Relaxed structures: P21/m HfTe3(001) on Fm-3m Cu(100)

4 cells of HfTe3(001) on 15 of Cu(100), with [010] along [01-2]; the film is strained by +1.5% and +1.4% in the plane and −0.6% along its normal. The learned potential PET-MAD placed the film on the substrate, for up to three pairs of terminations. DFT then relaxed up to 6 Å on each side of the interface, with the rest of the substrate held and the rest of the film rigid, and the same atoms of each slab alone.

The interface (105 Cu, 16 Hf and 48 Te atoms), relaxed in r2SCAN+rVV10:
169
Lattice="2.5239 7.5718 0 -12.6197 0 0 0 0 43.2" pbc="T T F"
Cu -10.096 2.523 6.846
Cu -7.572 2.523 6.846
Cu -5.048 2.523 6.846
Cu -2.524 2.523 6.846
Cu 0 2.523 6.846
Cu -10.096 5.047 6.846
Cu -7.572 5.047 6.846
Cu -5.048 5.047 6.846
Cu -2.524 5.047 6.846
Cu 0 5.047 6.846
Cu -7.572 7.57 6.846
Cu -5.048 7.57 6.846
Cu -2.524 7.57 6.846
Cu 0 7.57 6.846
Cu 2.524 7.57 6.846
Cu -11.358 1.261 8.564
Cu -8.834 1.261 8.564
Cu -6.31 1.261 8.564
Cu -3.787 1.261 8.564
Cu -1.263 1.261 8.564
Cu -8.834 3.784 8.564
Cu -6.31 3.784 8.564
Cu -3.787 3.784 8.564
Cu -1.263 3.784 8.564
Cu 1.261 3.784 8.564
Cu -8.834 6.308 8.564
Cu -6.311 6.308 8.564
Cu -3.787 6.308 8.564
Cu -1.263 6.308 8.564
Cu 1.261 6.308 8.564
Cu -10.095 0.001 10.342
Cu -7.571 0.001 10.342
Cu -5.047 0.001 10.342
Cu -2.523 0.001 10.342
Cu 0.001 0.001 10.342
Cu -10.095 2.525 10.342
Cu -7.571 2.525 10.342
Cu -5.047 2.525 10.342
Cu -2.523 2.525 10.342
Cu 0.001 2.525 10.342
Cu -10.095 5.049 10.342
Cu -7.571 5.049 10.342
Cu -5.047 5.049 10.342
Cu -2.523 5.049 10.342
Cu 0.001 5.049 10.342
Cu -11.358 1.262 12.096
Cu -8.834 1.262 12.096
Cu -6.31 1.262 12.096
Cu -3.786 1.262 12.096
Cu -1.262 1.262 12.096
Cu -8.834 3.786 12.096
Cu -6.31 3.786 12.096
Cu -3.786 3.786 12.096
Cu -1.262 3.786 12.096
Cu 1.262 3.786 12.096
Cu -8.834 6.31 12.096
Cu -6.31 6.31 12.096
Cu -3.786 6.31 12.096
Cu -1.262 6.31 12.096
Cu 1.262 6.31 12.096
Cu -7.572 0.002 13.882
Cu -5.046 0.002 13.878
Cu -10.096 2.528 13.889
Cu -7.576 2.531 13.893
Cu -5.045 2.53 13.886
Cu -2.518 2.521 13.878
Cu 0.005 2.522 13.889
Cu -7.575 5.045 13.879
Cu -5.041 5.043 13.893
Cu -2.522 5.044 13.894
Cu -0.01 5.05 13.895
Cu -10.104 5.052 13.878
Cu -7.576 7.568 13.883
Cu -0.001 7.57 13.896
Cu 2.523 7.57 13.898
Cu -11.33 1.249 15.703
Cu -8.854 1.27 15.689
Cu -6.317 1.274 15.659
Cu -3.782 1.27 15.67
Cu -1.242 1.26 15.685
Cu -8.841 3.806 15.691
Cu -6.309 3.794 15.699
Cu -3.77 3.771 15.704
Cu -1.272 3.78 15.695
Cu 1.261 3.789 15.675
Cu -8.848 6.293 15.683
Cu -6.31 6.303 15.653
Cu -3.763 6.309 15.686
Cu -1.286 6.32 15.715
Cu 1.237 6.306 15.703
Cu -7.576 0.006 17.37
Cu -2.54 0.007 17.434
Cu -7.573 2.533 17.422
Cu -5.044 2.534 17.438
Cu 0.039 2.506 17.416
Cu -5.044 5.051 17.419
Cu -0.042 5.054 17.449
Cu -10.086 7.557 17.431
Cu -5.08 0.046 17.455
Cu -10.068 2.526 17.495
Cu -2.485 2.496 17.46
Cu -2.547 5.047 17.52
Cu -10.146 5.052 17.462
Cu -7.571 5.051 17.453
Cu -7.55 7.544 17.453
Te -11.103 3.522 19.766
Te -7.088 6.362 19.838
Te -2.601 0.691 19.931
Te -5.45 1.635 19.878
Te -8.309 2.56 19.921
Te -1.403 4.542 19.866
Te -4.207 5.413 19.882
Te -9.905 7.356 19.975
Hf -9.11 4.958 21.543
Hf -10.355 1.163 21.57
Hf -3.413 3.051 21.555
Hf -2.167 6.87 21.562
Te -7.527 0.217 22.672
Te -0.576 2.139 22.671
Te -6.263 4.011 22.664
Te 0.675 5.888 22.669
Te -4.045 1.174 23.672
Te -9.733 3.067 23.662
Te -2.794 4.959 23.66
Te -8.463 6.839 23.664
Hf -1.215 0.224 24.836
Hf -6.894 2.117 24.836
Hf 0.047 4.01 24.836
Hf -5.632 5.903 24.836
Te -8.839 0.709 26.513
Te -11.86 1.628 26.465
Te -1.898 2.602 26.513
Te -4.919 3.521 26.465
Te -7.577 4.495 26.513
Te -10.598 5.415 26.465
Te -0.636 6.388 26.513
Te -3.657 7.307 26.465
Te -1.068 0.207 29.925
Te -4.101 1.15 29.855
Te -6.747 2.099 29.925
Te -9.779 3.043 29.855
Te 0.194 3.992 29.925
Te -2.839 4.936 29.855
Te -5.485 5.885 29.925
Te -8.518 6.829 29.855
Hf -11.712 1.614 31.551
Hf -4.771 3.507 31.551
Hf -10.45 5.4 31.551
Hf -3.509 7.293 31.551
Te -8.884 0.679 32.682
Te -1.943 2.572 32.682
Te -7.622 4.465 32.682
Te -0.681 6.358 32.682
Te -5.409 1.619 33.715
Te -11.088 3.512 33.715
Te -4.147 5.405 33.715
Te -9.826 7.298 33.715
Hf -2.58 0.679 34.839
Hf -8.258 2.572 34.839
Hf -1.318 4.465 34.839
Hf -6.996 6.358 34.839
Te -7.557 0.229 36.498
Te -10.213 1.13 36.507
Te -0.616 2.121 36.498
Te -3.272 3.023 36.507
Te -6.295 4.014 36.498
Te -8.951 4.916 36.507
Te 0.646 5.907 36.498
Te -2.01 6.809 36.507

The strained slab of P21/m HfTe3(001) alone (16 Hf and 48 Te atoms), relaxed in r2SCAN+rVV10:
64
Lattice="2.5239 7.5718 0 -12.6197 0 0 0 0 30.24" pbc="T T F"
Te -2.754 0.739 6.8
Te -5.367 1.608 6.815
Te -8.434 2.632 6.8
Te -11.046 3.501 6.816
Te -1.492 4.525 6.8
Te -4.106 5.394 6.814
Te -7.171 6.417 6.8
Te -9.784 7.286 6.814
Hf -10.365 1.17 8.504
Hf -3.424 3.064 8.504
Hf -9.103 4.957 8.504
Hf -2.163 6.85 8.504
Te -7.532 0.227 9.612
Te -0.591 2.12 9.612
Te -6.27 4.013 9.612
Te 0.671 5.906 9.612
Te -4.053 1.172 10.637
Te -9.733 3.064 10.637
Te -2.791 4.958 10.637
Te -8.47 6.851 10.637
Hf -1.222 0.226 11.768
Hf -6.901 2.119 11.768
Hf 0.04 4.012 11.768
Hf -5.639 5.905 11.768
Te -8.846 0.711 13.445
Te -11.867 1.631 13.397
Te -1.905 2.604 13.445
Te -4.926 3.524 13.397
Te -7.584 4.497 13.445
Te -10.605 5.417 13.397
Te -0.643 6.39 13.445
Te -3.664 7.31 13.397
Te -4.107 1.152 16.787
Te -9.786 3.045 16.787
Te -2.845 4.938 16.787
Te -8.524 6.831 16.787
Te -1.075 0.209 16.858
Te -6.754 2.102 16.858
Te 0.187 3.995 16.858
Te -5.492 5.888 16.858
Hf -11.718 1.616 18.483
Hf -4.778 3.509 18.483
Hf -10.456 5.402 18.483
Hf -3.516 7.295 18.483
Te -8.89 0.682 19.615
Te -1.95 2.575 19.615
Te -7.628 4.468 19.615
Te -0.688 6.361 19.615
Te -5.416 1.622 20.647
Te -11.095 3.514 20.647
Te -4.154 5.407 20.647
Te -9.833 7.3 20.647
Hf -2.586 0.681 21.771
Hf -8.265 2.574 21.771
Hf -1.324 4.467 21.771
Hf -7.003 6.36 21.771
Te -7.564 0.231 23.431
Te -10.22 1.132 23.439
Te -0.623 2.124 23.431
Te -3.279 3.025 23.439
Te -6.302 4.017 23.431
Te -8.958 4.918 23.439
Te 0.639 5.91 23.431
Te -2.017 6.811 23.439
